Relaxed structures: AlSnN2Br

Films of AlSnN2Br with (100) faces were cut to different thicknesses. Each has the bulk's composition, and bare surfaces. Indices refer to the conventional cell of the ordered crystal (I-4m2). The in-plane lattice was held at the bulk's, and all atoms relaxed.

The (100) surface of AlSnN2Br (I-4m2), 3.7 Å film, relaxed in PBEsol (VASP):
10
Lattice="3.6959 0 0 0 11.3349 0 0 0 14.848" pbc="T T F"
Br 1.848 6.166 4.738
Al 0 5.732 6.347
N 0 3.901 6.491
Sn 1.848 2.966 6.845
N 1.848 1.071 7.07
N 0 6.739 7.778
Sn 0 8.634 8.003
N 1.848 9.568 8.357
Al 1.848 0.064 8.501
Br 0 0.499 10.11

The (100) surface of AlSnN2Br (I-4m2), 5.5 Å film, relaxed in PBEsol (VASP):
15
Lattice="3.6959 0 0 0 11.3349 0 0 0 16.6959" pbc="T T F"
N 1.848 9.504 6.048
Br 1.848 5.978 6.258
Al 1.848 11.303 6.443
Sn 0 8.509 6.548
N 1.848 1.703 6.597
Sn 1.848 2.786 8.348
N 0 3.896 8.348
Al 0 5.711 8.348
N 0 7.565 8.348
Br 0 10.897 8.348
N 1.848 1.703 10.099
Sn 0 8.509 10.148
Al 1.848 11.303 10.253
Br 1.848 5.978 10.438
N 1.848 9.504 10.647

The (100) surface of AlSnN2Br (I-4m2), 7.4 Å film, relaxed in PBEsol (VASP):
20
Lattice="3.6959 0 0 0 11.3349 0 0 0 18.5439" pbc="T T F"
Br 1.848 5.879 6.1
N 1.848 9.507 6.286
N 1.848 1.709 6.389
Al 1.848 11.317 6.649
Sn 0 8.723 6.986
Al 0 5.686 7.834
Sn 1.848 2.802 8.059
N 0 3.887 8.176
Br 0 11.091 8.449
N 0 7.41 8.521
N 1.848 1.742 10.023
Br 1.848 5.423 10.095
N 1.848 9.554 10.367
Sn 0 8.47 10.485
Al 1.848 0.018 10.71
Sn 1.848 3.055 11.558
Al 0 5.649 11.895
N 0 7.376 12.155
N 0 3.839 12.258
Br 0 0.212 12.444
